Relaxed structures from a DFT study of a free-standing 0.63 nm diameter [110] nanowire of Rh (Fm-3m); 6 atoms per repeat

They can include metastable forms, forms that only their symmetry keeps from distorting, and reference structures, such as a clean host or a free molecule. Many lattices were held, and may come from another functional.

A wire (6 Rh atoms), relaxed in PBEsol:
6
Lattice="2.6902 0 0 0 16.9 0 0 -8.45 14.6358" pbc="T F F"
Rh 0 3.877 6.215
Rh 1.345 1.708 6.312
Rh 1.345 6.036 6.285
Rh 0 6.742 8.324
Rh 0 2.414 8.351
Rh 1.345 4.573 8.42

A wire (6 Rh atoms), relaxed in r2SCAN:
6
Lattice="2.6902 0 0 0 16.9 0 0 -8.45 14.6358" pbc="T F F"
Rh 0 3.851 6.201
Rh 1.345 1.678 6.286
Rh 1.345 6.055 6.271
Rh 0 2.395 8.365
Rh 1.345 4.599 8.435
Rh 0 6.772 8.35
